Relaxed point defects in BaTa2O6 (P-31m)

Each is one defect in a periodic cell, named by the atoms that it adds and removes. Nearby atoms may have rearranged, and its site needn't be the most stable one. Unless it was free, the lattice is the bulk crystal's, which may come from another functional.

Mo in place of one Ta atom (Ba8MoO48Ta15, charge -1), relaxed in r2SCAN:
72
Lattice="-5.3513 -9.2688 0 -10.7027 0 0 0 0 -11.3571" pbc="T T T"
Ba -10.734 -9.149 -11.297
Ba -13.145 -4.616 -11.339
Ba -10.696 -0.089 -11.301
O -6.332 -7.452 -9.684
O -9.088 -6.577 -9.714
O -11.063 -4.63 -9.681
O -9.081 -2.683 -9.694
O -11.801 -1.945 -9.677
O -3.185 -0.07 -9.693
O -13.906 -9.166 -9.616
O -11.821 -7.313 -9.627
O -6.337 -4.634 -9.643
O -3.726 -2.99 -9.589
O -6.348 -1.77 -9.631
O -3.754 -6.261 -9.53
Ta -7.901 -7.738 -8.624
Mo -5.309 -5.963 -8.586
Ta -5.369 -3.297 -8.554
Ta -7.947 -1.522 -8.585
Ta -10.641 -6.198 -8.501
Ta -10.665 -3.055 -8.491
Ta -2.728 -1.591 -8.506
Ta -13.399 -7.698 -8.375
O -6.908 -6.463 -7.475
O -12.778 -9.241 -7.369
O -9.558 -7.426 -7.423
O -4.279 -7.407 -7.377
O -10.101 -4.621 -7.394
O -12.3 -2.811 -7.386
O -7 -2.804 -7.435
O -9.625 -1.79 -7.424
O -4.312 -1.834 -7.441
O -2.088 -0.031 -7.448
O -12.252 -6.455 -7.328
O -4.94 -4.626 -7.152
Ba -5.364 -9.205 -5.738
Ba -7.905 -4.671 -5.744
Ba -2.718 -4.626 -5.688
Ba -5.278 -0.025 -5.733
O -8.568 -9.216 -3.966
O -11.779 -7.47 -3.977
O -6.398 -7.379 -3.955
O -9.086 -6.428 -3.971
O -11.299 -4.64 -4.005
O -9.076 -2.848 -3.975
O -3.732 -2.753 -3.951
O -1.063 -1.803 -3.984
O -14.427 -6.471 -3.933
O -5.886 -4.611 -3.913
O -6.393 -1.827 -3.943
O -8.619 -0.034 -3.949
Ta -10.733 -6.195 -2.897
Ta -10.725 -3.083 -2.906
Ta -13.399 -7.763 -2.83
Ta -8.007 -7.673 -2.838
Ta -5.326 -6.151 -2.791
Ta -5.328 -3.072 -2.793
Ta -8.022 -1.58 -2.849
Ta -2.68 -1.494 -2.835
O -7.44 -9.215 -1.728
O -15.011 -7.476 -1.707
O -9.638 -7.389 -1.732
O -12.318 -6.536 -1.717
O -6.967 -6.405 -1.713
O -10.302 -4.639 -1.732
O -4.682 -4.614 -1.71
O -6.968 -2.84 -1.717
O -1.62 -2.748 -1.737
O -9.641 -1.896 -1.73
O -4.295 -1.758 -1.711
O -7.476 -0.043 -1.714
Ba -8.273 -4.628 -0.028

Mo in place of one Ta atom (Ba8MoO48Ta15, charge -3), loosely relaxed in r2SCAN:
72
Lattice="-5.3513 -9.2688 0 -10.7027 0 0 0 0 -11.3571" pbc="T T T"
Ba -13.341 -4.574 -11.326
Ba -8.097 -4.587 -11.288
Ba -10.698 -0.002 -11.253
Ba -10.713 -9.237 -11.232
O -3.697 -6.372 -9.85
O -5.998 -4.627 -9.899
O -9.101 -6.484 -9.683
O -11.183 -4.596 -9.694
O -9.099 -2.698 -9.676
O -8.59 -9.267 -9.62
O -14.028 -9.237 -9.564
O -6.324 -7.546 -9.556
O -11.787 -7.44 -9.638
O -3.661 -2.907 -9.556
O -6.343 -1.801 -9.613
O -1.088 -1.841 -9.631
Ta -10.773 -6.228 -8.583
Ta -7.914 -7.6 -8.512
Mo -5.148 -6.06 -8.518
Ta -5.323 -3.433 -8.549
Ta -10.665 -3.037 -8.532
Ta -7.884 -1.493 -8.511
Ta -2.76 -1.496 -8.46
Ta -13.679 -7.585 -8.45
O -12.437 -6.397 -7.455
O -7.026 -6.246 -7.509
O -6.939 -2.958 -7.47
O -12.745 -9.266 -7.41
O -9.677 -7.332 -7.393
O -10.327 -4.614 -7.368
O -4.294 -1.849 -7.383
O -7.578 -9.166 -7.323
O -1.508 -2.572 -7.302
O -9.502 -1.957 -7.335
O -4.429 -7.652 -7.209
O -4.541 -4.693 -7.212
Ba -10.623 -9.25 -5.816
Ba -8.167 -4.599 -5.807
Ba -10.773 -0.205 -5.769
Ba -13.162 -4.509 -5.736
O -13.969 -9.243 -3.96
O -6.37 -7.471 -3.968
O -11.742 -7.441 -3.975
O -9.054 -6.482 -3.961
O -11.165 -4.65 -3.967
O -9.1 -2.756 -3.966
O -3.752 -2.799 -3.963
O -11.804 -1.928 -3.964
O -6.404 -1.785 -3.966
O -3.213 -0.014 -3.957
O -3.683 -6.368 -3.944
O -6.007 -4.62 -3.95
Ta -13.389 -7.702 -2.866
Ta -5.342 -6.166 -2.885
Ta -5.368 -3.096 -2.863
Ta -8.014 -1.515 -2.853
Ta -7.986 -7.722 -2.844
Ta -10.684 -6.211 -2.841
Ta -10.685 -3.095 -2.809
Ta -2.693 -1.549 -2.822
O -4.316 -7.464 -1.772
O -4.747 -4.628 -1.776
O -12.805 -9.25 -1.736
O -9.627 -7.461 -1.729
O -12.312 -6.47 -1.734
O -6.962 -6.445 -1.743
O -10.171 -4.651 -1.699
O -12.299 -2.777 -1.695
O -6.975 -2.796 -1.74
O -9.625 -1.841 -1.706
O -4.297 -1.837 -1.712
O -2.085 -0.004 -1.727

Mo in place of one Ta atom (Ba8MoO48Ta15, charge -2, atomic moments summing to 0.9 μB), relaxed in r2SCAN:
72
Lattice="-5.3513 -9.2688 0 -10.7027 0 0 0 0 -11.3571" pbc="T T T"
Ba -10.714 -9.152 -11.267
Ba -13.212 -4.652 -11.291
Ba -8.242 -4.626 -11.331
Ba -10.698 -0.07 -11.264
O -6.222 -4.595 -9.798
O -13.904 -9.179 -9.65
O -11.814 -7.307 -9.672
O -9.108 -6.601 -9.731
O -11.061 -4.61 -9.701
O -9.088 -2.648 -9.712
O -11.796 -1.911 -9.654
O -3.226 -0.086 -9.655
O -6.325 -7.528 -9.603
O -3.715 -6.305 -9.578
O -6.326 -1.763 -9.632
O -3.688 -2.997 -9.548
Ta -7.914 -7.722 -8.587
Ta -5.369 -3.371 -8.562
Ta -7.906 -1.506 -8.588
Ta -13.449 -7.652 -8.457
Ta -10.659 -6.203 -8.524
Mo -5.324 -5.97 -8.491
Ta -10.655 -3.04 -8.511
Ta -2.752 -1.584 -8.47
O -7.086 -6.33 -7.516
O -6.991 -2.855 -7.463
O -7.461 -9.268 -7.403
O -12.765 -9.243 -7.418
O -14.979 -7.452 -7.352
O -9.635 -7.449 -7.43
O -12.282 -6.442 -7.376
O -10.12 -4.626 -7.408
O -12.26 -2.77 -7.359
O -9.582 -1.824 -7.409
O -4.299 -1.839 -7.395
O -4.819 -4.641 -7.118
Ba -10.691 -0.003 -5.761
Ba -5.305 -0.027 -5.765
Ba -13.352 -4.607 -5.707
Ba -7.97 -4.609 -5.74
O -8.584 -9.229 -3.96
O -11.768 -7.454 -3.977
O -6.39 -7.409 -3.962
O -9.076 -6.428 -3.966
O -11.271 -4.632 -3.988
O -9.096 -2.814 -3.966
O -6.406 -1.833 -3.952
O -1.072 -1.812 -3.967
O -8.607 -0.022 -3.953
O -14.418 -6.456 -3.938
O -5.917 -4.62 -3.918
O -3.736 -2.766 -3.948
Ta -10.719 -6.191 -2.88
Ta -10.727 -3.079 -2.866
Ta -13.393 -7.748 -2.838
Ta -8.003 -7.683 -2.847
Ta -5.329 -6.159 -2.81
Ta -5.338 -3.082 -2.806
Ta -8.021 -1.568 -2.84
Ta -2.691 -1.503 -2.828
O -7.444 -9.225 -1.726
O -15.009 -7.478 -1.721
O -9.635 -7.402 -1.735
O -12.315 -6.521 -1.721
O -6.964 -6.415 -1.724
O -10.27 -4.637 -1.721
O -4.682 -4.62 -1.735
O -6.975 -2.84 -1.723
O -1.631 -2.758 -1.721
O -9.641 -1.875 -1.716
O -4.312 -1.766 -1.714
O -7.462 -0.03 -1.722

Mo in place of one Ta atom (Ba16MoO96Ta31, charge +1), relaxed in r2SCAN:
144
Lattice="10.7027 9.2688 0 -10.7027 9.2688 0 0 9.2688 11.3571" pbc="T T T"
O 1.549 2.819 1.741
O -0.538 4.566 1.739
O 1.613 6.436 1.726
O -3.741 6.465 1.717
O -1.051 7.39 1.707
O 4.288 7.432 1.718
O -6.413 7.455 1.727
O -8.605 9.29 1.725
O -3.221 9.252 1.712
O 2.111 9.254 1.725
O 7.503 9.301 1.706
O -6.45 11.122 1.706
O -1.063 11.1 1.715
O 4.309 11.091 1.729
O 9.69 11.159 1.737
O -3.747 12.057 1.713
O 1.624 12.061 1.721
O 6.994 12.086 1.729
O -5.899 13.908 1.716
O -0.554 13.9 1.717
O 4.788 13.902 1.722
O 1.619 15.745 1.717
O -3.727 15.756 1.714
O -1.054 16.706 1.718
Mo -0.002 3.088 2.838
Ta -0.001 6.186 2.84
Ta -2.68 7.714 2.839
Ta 2.681 7.713 2.841
Ta -8.017 10.811 2.841
Ta -2.676 10.805 2.838
Ta 2.678 10.804 2.842
Ta 8.015 10.811 2.84
Ta -5.349 12.365 2.84
Ta 0.001 12.351 2.84
Ta 5.35 12.366 2.84
Ta 0.001 15.442 2.839
Ta -5.343 15.454 2.839
Ta 5.344 15.454 2.841
Ta -2.664 16.995 2.841
Ta 2.665 16.996 2.839
O 0.535 4.564 3.94
O 9.159 12.08 3.942
O 1.011 20.419 3.937
O -1.614 6.435 3.954
O -4.287 7.431 3.963
O 1.053 7.386 3.975
O -2.109 9.253 3.954
O 3.222 9.251 3.968
O -4.307 11.089 3.95
O 1.064 11.098 3.963
O 6.451 11.118 3.973
O -6.991 12.082 3.954
O -1.62 12.06 3.96
O 3.75 12.055 3.967
O -4.786 13.902 3.957
O 0.557 13.9 3.962
O 5.9 13.907 3.964
O -6.961 15.731 3.962
O -1.619 15.742 3.96
O 3.728 15.753 3.965
O -4.287 16.721 3.954
O 1.056 16.704 3.962
O -2.096 18.558 3.955
O 3.201 18.567 3.974
Ba 0.002 9.278 5.695
Ba -8.009 13.917 5.699
Ba -2.666 13.899 5.695
Ba 2.675 13.898 5.691
Ba 8.002 13.911 5.698
Ba -5.36 18.537 5.694
Ba 0 18.513 5.699
Ba 5.358 18.53 5.696
O -1.063 7.433 7.391
O -3.229 9.272 7.399
O 2.123 9.268 7.396
O -1.057 11.106 7.403
O 4.29 11.104 7.398
O -3.734 12.067 7.398
O 1.615 12.068 7.403
O 6.967 12.068 7.393
O -5.906 13.9 7.394
O -0.552 13.901 7.404
O 4.802 13.904 7.392
O -9.086 15.739 7.391
O -3.736 15.738 7.396
O 1.612 15.741 7.394
O 6.968 15.741 7.393
O -6.412 16.697 7.392
O -1.057 16.7 7.398
O 4.292 16.702 7.397
O -3.23 18.533 7.391
O 2.119 18.537 7.39
O -1.061 20.37 7.385
O 4.292 20.374 7.391
O 1.617 21.338 7.385
O -0.559 23.173 7.383
Ta -2.674 10.816 8.524
Ta 2.675 10.812 8.522
Ta -5.351 12.354 8.518
Ta 0.002 12.358 8.53
Ta 5.352 12.358 8.518
Ta -5.351 15.445 8.518
Ta 0.002 15.446 8.526
Ta 5.352 15.447 8.518
Ta -8.026 16.991 8.519
Ta -2.676 16.991 8.518
Ta 2.674 16.994 8.516
Ta 8.03 16.995 8.521
Ta -2.675 20.08 8.514
Ta 2.674 20.084 8.513
Ta -0.002 21.626 8.507
Ta -0.003 24.714 8.51
O 3.737 12.066 9.644
O -4.797 13.9 9.643
O 5.902 13.903 9.645
O -6.967 15.736 9.64
O -1.617 15.738 9.644
O 3.735 15.74 9.643
O 9.091 15.74 9.642
O -9.645 16.699 9.639
O -4.29 16.696 9.645
O 1.064 16.701 9.646
O 6.412 16.7 9.641
O -7.473 18.533 9.645
O -2.122 18.537 9.641
O 3.229 18.54 9.638
O 8.584 18.537 9.647
O -4.29 20.371 9.638
O 1.056 20.372 9.633
O 6.41 20.373 9.646
O -1.615 21.335 9.634
O 3.734 21.334 9.639
O 0.552 23.169 9.632
O 1.061 11.099 9.651
O -1.617 12.069 9.652
O 0.56 13.904 9.653
Ba -2.695 13.917 11.337
Ba 2.702 13.911 11.339
Ba -5.343 18.539 11.343
Ba -0.001 18.546 11.342
Ba 5.344 18.529 11.342
Ba -2.673 23.167 11.346
Ba 2.665 23.168 11.341
Ba 0.002 27.78 11.337

Mo in place of one Ta atom (Ba16MoO96Ta31, atomic moments summing to 0.9 μB), loosely relaxed in r2SCAN:
144
Lattice="10.7027 9.2688 0 -10.7027 9.2688 0 0 9.2688 11.3571" pbc="T T T"
Ba -5.37 9.291 0.01
Ba 0.004 9.264 0
Ba -2.678 13.903 0.001
Ba 0.008 18.505 0.001
O -0.599 4.64 1.721
O -3.744 6.476 1.71
O 1.602 6.456 1.719
O -6.422 7.421 1.699
O -1.074 7.437 1.714
O 4.281 7.415 1.709
O -8.592 9.282 1.749
O -3.24 9.275 1.712
O 2.127 9.263 1.716
O 7.477 9.257 1.69
O -6.456 11.119 1.736
O -1.054 11.096 1.715
O 4.321 11.083 1.734
O 9.68 11.066 1.695
O -3.743 12.065 1.71
O 1.637 12.062 1.72
O 6.988 12.062 1.7
O -5.914 13.897 1.714
O -0.549 13.889 1.71
O 4.813 13.882 1.72
O -3.743 15.731 1.716
O 1.604 15.735 1.697
O -1.072 16.683 1.71
O 1.592 2.864 1.809
Mo 0.021 3.14 2.811
Ta -0.017 6.193 2.846
Ta -2.694 7.729 2.836
Ta 2.674 7.714 2.836
Ta -2.677 10.818 2.836
Ta 2.697 10.804 2.843
Ta 8.083 10.801 2.765
Ta -5.367 12.343 2.824
Ta 0.013 12.347 2.834
Ta -5.356 15.438 2.843
Ta -0.008 15.438 2.836
Ta 5.345 15.436 2.832
Ta -2.681 16.985 2.841
Ta 2.665 16.977 2.813
Ta 5.386 12.341 2.859
Ta -8.046 10.779 2.961
O 9.165 12.071 3.907
O 3.718 15.71 3.938
O -2.115 18.532 3.941
O 0.532 4.644 3.972
O -1.633 6.481 3.968
O -4.312 7.439 3.953
O 1.052 7.44 3.962
O -2.136 9.273 3.965
O 3.243 9.253 3.961
O -4.293 11.106 3.957
O 1.076 11.099 3.964
O 6.482 11.13 3.964
O -6.957 12.049 4.012
O 3.766 12.044 3.978
O -1.609 12.065 3.958
O -4.806 13.895 3.959
O 0.558 13.896 3.958
O 5.923 13.906 3.966
O -6.977 15.726 3.961
O -1.627 15.723 3.959
O -4.302 16.705 3.96
O 1.053 16.694 3.95
O 3.266 18.502 3.984
O 1.048 20.307 3.973
Ba -5.312 9.276 5.686
Ba -0.009 9.27 5.679
Ba 5.374 9.301 5.667
Ba -8.043 13.902 5.681
Ba -2.687 13.884 5.677
Ba 2.675 13.885 5.673
Ba 8.062 13.868 5.669
Ba -0.026 18.534 5.678
O -1.049 7.433 7.401
O -3.22 9.262 7.397
O 2.114 9.273 7.396
O -1.059 11.097 7.407
O 4.288 11.104 7.396
O -3.736 12.056 7.394
O 1.613 12.07 7.403
O -5.908 13.901 7.386
O -0.563 13.898 7.402
O 4.797 13.899 7.389
O -9.081 15.74 7.392
O -3.727 15.732 7.394
O 1.621 15.722 7.393
O 6.981 15.725 7.392
O -6.401 16.714 7.391
O -1.059 16.697 7.396
O 4.301 16.702 7.387
O -3.223 18.535 7.394
O 2.115 18.529 7.387
O -1.064 20.381 7.392
O 4.294 20.363 7.391
O -3.738 21.333 7.394
O 1.618 21.332 7.395
O -0.542 23.171 7.395
Ta -2.676 10.808 8.531
Ta 2.671 10.814 8.521
Ta -5.354 12.355 8.511
Ta -0.003 12.357 8.53
Ta 5.351 12.357 8.517
Ta -5.348 15.448 8.509
Ta 0.001 15.444 8.517
Ta 5.357 15.444 8.507
Ta -8.021 16.993 8.511
Ta -2.674 16.99 8.523
Ta 2.678 16.986 8.506
Ta 8.035 16.986 8.519
Ta -2.673 20.08 8.52
Ta 2.676 20.074 8.51
Ta 0.004 21.623 8.521
Ta 0.009 24.713 8.521
O -1.623 12.072 9.647
O 3.736 12.064 9.645
O -4.801 13.901 9.633
O 0.56 13.902 9.649
O 5.907 13.901 9.638
O -6.965 15.734 9.631
O -1.612 15.737 9.645
O 3.739 15.734 9.632
O -9.632 16.693 9.642
O -4.293 16.704 9.639
O 1.062 16.702 9.634
O 6.415 16.699 9.635
O -7.475 18.535 9.644
O -2.113 18.536 9.641
O 3.232 18.531 9.634
O 8.586 18.532 9.648
O -4.291 20.368 9.639
O 1.059 20.361 9.638
O 6.404 20.364 9.641
O -1.613 21.334 9.645
O 3.731 21.334 9.632
O 0.562 23.165 9.646
O -1.608 25.001 9.644
O 1.058 11.103 9.653
Ba -2.701 13.916 11.353
Ba 2.701 13.912 11.356
Ba 5.337 18.519 11.352
Ba 2.694 23.168 11.353

Mo in place of one Ta atom (Ba8MoO48Ta15, charge +1), relaxed in HSE06:
72
Lattice="-5.3513 -9.2688 0 -10.7027 0 0 0 0 -11.3571" pbc="T T T"
O -13.939 -9.263 -9.627
O -8.565 -9.251 -9.634
O -11.793 -7.414 -9.643
O -6.368 -7.364 -9.614
O -9.076 -6.463 -9.625
O -3.81 -6.458 -9.605
O -5.882 -4.707 -9.607
O -11.258 -4.635 -9.633
O -9.088 -2.79 -9.638
O -3.74 -2.801 -9.632
O -6.404 -1.863 -9.635
O -1.06 -1.833 -9.628
Ta -13.364 -7.731 -8.516
Ta -8.046 -7.737 -8.518
Ta -10.704 -6.164 -8.523
Mo -5.355 -6.185 -8.52
Ta -10.699 -3.089 -8.519
Ta -5.351 -3.081 -8.519
Ta -8.037 -1.551 -8.52
Ta -2.664 -1.557 -8.514
O -12.837 -9.254 -7.403
O -9.619 -7.431 -7.404
O -4.338 -7.384 -7.433
O -12.321 -6.473 -7.406
O -6.881 -6.477 -7.422
O -4.825 -4.713 -7.431
O -10.143 -4.638 -7.408
O -12.319 -2.803 -7.406
O -6.966 -2.813 -7.414
O -4.291 -1.881 -7.392
O -9.635 -1.842 -7.402
O -2.116 -0.001 -7.408
Ba -13.369 -4.63 -5.64
Ba -8.037 -4.624 -5.64
Ba -10.71 -0.015 -5.639
Ba -5.349 -0.005 -5.641
O -11.769 -7.427 -3.961
O -6.416 -7.425 -3.96
O -9.089 -6.471 -3.955
O -3.737 -6.47 -3.955
O -11.256 -4.636 -3.957
O -5.906 -4.634 -3.956
O -9.096 -2.789 -3.963
O -3.744 -2.787 -3.962
O -6.417 -1.839 -3.957
O -1.065 -1.841 -3.956
O -8.583 0 -3.956
O -3.229 0.001 -3.955
Ta -13.381 -7.725 -2.841
Ta -8.026 -7.724 -2.839
Ta -10.705 -6.184 -2.841
Ta -5.353 -6.18 -2.84
Ta -10.705 -3.092 -2.841
Ta -5.352 -3.091 -2.84
Ta -8.028 -1.546 -2.841
Ta -2.679 -1.544 -2.839
O -9.644 -7.435 -1.725
O -4.293 -7.435 -1.725
O -12.316 -6.483 -1.72
O -6.964 -6.477 -1.72
O -10.156 -4.639 -1.724
O -4.797 -4.636 -1.724
O -6.965 -2.797 -1.724
O -1.615 -2.797 -1.723
O -9.637 -1.852 -1.718
O -4.286 -1.846 -1.718
O -7.479 -0.004 -1.723
O -2.121 -0.001 -1.724
Ba -13.369 -4.626 -0.041
Ba -8.044 -4.63 -0.043
Ba -10.696 -0.02 -0.041
Ba -5.355 -0.003 -0.038

Mo in place of one Ta atom (Ba8MoO48Ta15, atomic moments summing to 0.9 μB), loosely relaxed in HSE06:
72
Lattice="-5.3513 -9.2688 0 -10.7027 0 0 0 0 -11.3571" pbc="T T T"
Ba -10.751 -9.186 -11.356
Ba -10.665 -0.051 -11.355
O -6.382 -7.486 -9.659
O -9.078 -6.502 -9.67
O -9.096 -2.74 -9.655
O -3.241 -0.029 -9.666
O -13.923 -9.206 -9.596
O -11.795 -7.369 -9.605
O -11.188 -4.63 -9.64
O -5.989 -4.638 -9.63
O -3.757 -2.83 -9.646
O -11.78 -1.872 -9.649
O -6.416 -1.806 -9.644
O -3.769 -6.373 -9.531
Ta -7.98 -7.752 -8.601
Mo -5.345 -6.132 -8.566
Ta -10.67 -6.19 -8.511
Ta -10.691 -3.09 -8.494
Ta -5.381 -3.08 -8.533
Ta -2.683 -1.575 -8.543
Ta -8.04 -1.512 -8.541
Ta -13.38 -7.711 -8.38
O -6.884 -6.5 -7.462
O -12.772 -9.257 -7.375
O -14.991 -7.465 -7.385
O -9.585 -7.416 -7.418
O -10.092 -4.621 -7.411
O -4.863 -4.635 -7.405
O -12.324 -2.829 -7.417
O -6.991 -2.777 -7.422
O -4.291 -1.872 -7.406
O -9.651 -1.795 -7.416
O -2.134 -0.027 -7.438
O -12.28 -6.446 -7.347
Ba -5.402 -9.218 -5.687
Ba -7.935 -4.677 -5.702
Ba -2.76 -4.607 -5.673
Ba -5.271 -0.001 -5.679
O -8.538 -9.219 -3.959
O -6.414 -7.355 -3.971
O -14.421 -6.481 -3.952
O -9.096 -6.438 -3.955
O -5.836 -4.602 -3.967
O -9.084 -2.849 -3.962
O -3.72 -2.728 -3.962
O -6.4 -1.824 -3.959
O -1.045 -1.812 -3.95
O -8.615 -0.027 -3.951
O -11.763 -7.468 -3.95
O -11.317 -4.643 -3.949
Ta -10.722 -6.187 -2.856
Ta -10.714 -3.097 -2.863
Ta -8.028 -1.576 -2.864
Ta -13.387 -7.756 -2.841
Ta -8.008 -7.673 -2.833
Ta -5.322 -6.148 -2.828
Ta -5.323 -3.058 -2.829
Ta -2.66 -1.498 -2.826
O -7.434 -9.217 -1.729
O -9.625 -7.402 -1.723
O -4.299 -7.444 -1.728
O -12.313 -6.53 -1.708
O -6.95 -6.408 -1.731
O -10.217 -4.642 -1.716
O -4.72 -4.606 -1.738
O -6.957 -2.827 -1.744
O -1.615 -2.762 -1.721
O -9.627 -1.887 -1.726
O -4.287 -1.775 -1.727
O -7.494 -0.037 -1.726
Ba -13.28 -4.631 -0.001
Ba -8.104 -4.611 -0.017

Mo in place of one Ta atom (Ba8MoO48Ta15, charge -1), relaxed in HSE06:
72
Lattice="-5.3513 -9.2688 0 -10.7027 0 0 0 0 -11.3571" pbc="T T T"
Ba -10.731 -9.152 -11.297
Ba -13.15 -4.612 -11.339
Ba -10.699 -0.083 -11.299
O -6.349 -7.466 -9.678
O -9.084 -6.569 -9.696
O -11.07 -4.628 -9.672
O -9.084 -2.684 -9.681
O -11.803 -1.938 -9.664
O -3.201 -0.069 -9.674
O -13.905 -9.171 -9.612
O -11.816 -7.31 -9.626
O -6.307 -4.622 -9.641
O -3.732 -2.987 -9.583
O -6.354 -1.772 -9.618
O -3.759 -6.262 -9.52
Ta -7.904 -7.735 -8.613
Mo -5.306 -5.98 -8.593
Ta -5.374 -3.292 -8.554
Ta -7.954 -1.522 -8.579
Ta -10.644 -6.197 -8.499
Ta -10.672 -3.055 -8.489
Ta -2.731 -1.586 -8.505
Ta -13.397 -7.702 -8.381
O -6.903 -6.466 -7.481
O -12.77 -9.243 -7.384
O -14.97 -7.421 -7.384
O -9.565 -7.418 -7.422
O -10.106 -4.619 -7.4
O -12.306 -2.812 -7.393
O -7.002 -2.804 -7.441
O -9.629 -1.793 -7.428
O -4.314 -1.835 -7.446
O -2.093 -0.031 -7.448
O -12.256 -6.458 -7.34
O -4.931 -4.615 -7.184
Ba -7.902 -4.677 -5.75
Ba -5.366 -9.204 -5.741
Ba -2.719 -4.631 -5.688
Ba -5.276 -0.018 -5.735
O -8.565 -9.221 -3.961
O -11.78 -7.461 -3.969
O -6.404 -7.376 -3.955
O -9.088 -6.433 -3.965
O -11.299 -4.639 -3.99
O -9.079 -2.841 -3.969
O -1.06 -1.806 -3.973
O -14.429 -6.473 -3.931
O -5.88 -4.612 -3.917
O -3.732 -2.752 -3.949
O -6.395 -1.826 -3.941
O -8.615 -0.029 -3.945
Ta -10.728 -6.193 -2.891
Ta -10.72 -3.083 -2.9
Ta -8.021 -1.576 -2.852
Ta -13.399 -7.759 -2.831
Ta -8.008 -7.677 -2.84
Ta -5.328 -6.151 -2.798
Ta -5.33 -3.072 -2.801
Ta -2.678 -1.5 -2.834
O -7.444 -9.219 -1.734
O -15.01 -7.471 -1.717
O -9.634 -7.389 -1.735
O -12.315 -6.536 -1.72
O -6.964 -6.411 -1.723
O -10.288 -4.639 -1.734
O -4.691 -4.614 -1.722
O -6.967 -2.838 -1.729
O -1.617 -2.749 -1.739
O -9.636 -1.895 -1.733
O -4.293 -1.769 -1.719
O -7.479 -0.04 -1.722
Ba -8.254 -4.631 -0.017

Mo in place of one Ta atom (Ba8MoO48Ta15, charge -2, atomic moments summing to 0.9 μB), relaxed in HSE06:
72
Lattice="-5.3513 -9.2688 0 -10.7027 0 0 0 0 -11.3571" pbc="T T T"
Ba -10.712 -9.156 -11.26
Ba -13.222 -4.658 -11.282
Ba -8.224 -4.631 -11.319
Ba -10.695 -0.062 -11.259
O -6.223 -4.572 -9.763
O -11.805 -7.314 -9.662
O -9.106 -6.588 -9.712
O -11.074 -4.611 -9.686
O -9.085 -2.66 -9.693
O -13.908 -9.187 -9.64
O -6.342 -7.53 -9.609
O -3.706 -6.311 -9.574
O -11.789 -1.903 -9.646
O -6.331 -1.756 -9.617
O -3.234 -0.08 -9.645
O -3.69 -2.987 -9.547
Ta -7.915 -7.713 -8.582
Ta -5.364 -3.356 -8.559
Ta -7.911 -1.509 -8.577
Ta -13.45 -7.658 -8.462
Ta -10.664 -6.204 -8.515
Mo -5.319 -5.981 -8.501
Ta -10.66 -3.041 -8.51
Ta -2.746 -1.573 -8.475
O -7.085 -6.332 -7.52
O -6.985 -2.851 -7.462
O -7.455 -9.262 -7.412
O -12.764 -9.248 -7.423
O -14.973 -7.468 -7.363
O -9.639 -7.444 -7.429
O -12.288 -6.449 -7.381
O -10.135 -4.624 -7.406
O -12.268 -2.768 -7.368
O -9.585 -1.833 -7.408
O -4.292 -1.828 -7.405
O -4.819 -4.627 -7.15
Ba -7.98 -4.613 -5.758
Ba -10.688 -0.005 -5.77
Ba -5.306 -0.018 -5.777
Ba -13.352 -4.614 -5.716
O -8.583 -9.237 -3.954
O -11.77 -7.443 -3.972
O -6.393 -7.412 -3.957
O -9.075 -6.436 -3.961
O -11.265 -4.631 -3.982
O -9.098 -2.803 -3.964
O -1.072 -1.818 -3.961
O -14.42 -6.455 -3.934
O -5.92 -4.622 -3.917
O -3.739 -2.769 -3.945
O -6.407 -1.832 -3.949
O -8.603 -0.015 -3.949
Ta -10.713 -6.189 -2.878
Ta -10.723 -3.079 -2.866
Ta -13.391 -7.743 -2.84
Ta -8.005 -7.692 -2.849
Ta -5.332 -6.16 -2.816
Ta -5.342 -3.084 -2.812
Ta -8.02 -1.563 -2.843
Ta -2.69 -1.512 -2.829
O -7.449 -9.233 -1.732
O -15.006 -7.471 -1.729
O -9.632 -7.402 -1.74
O -12.311 -6.52 -1.726
O -6.961 -6.428 -1.731
O -10.254 -4.636 -1.729
O -4.696 -4.623 -1.743
O -6.976 -2.837 -1.734
O -1.628 -2.765 -1.729
O -9.637 -1.875 -1.723
O -4.307 -1.781 -1.722
O -7.464 -0.026 -1.73
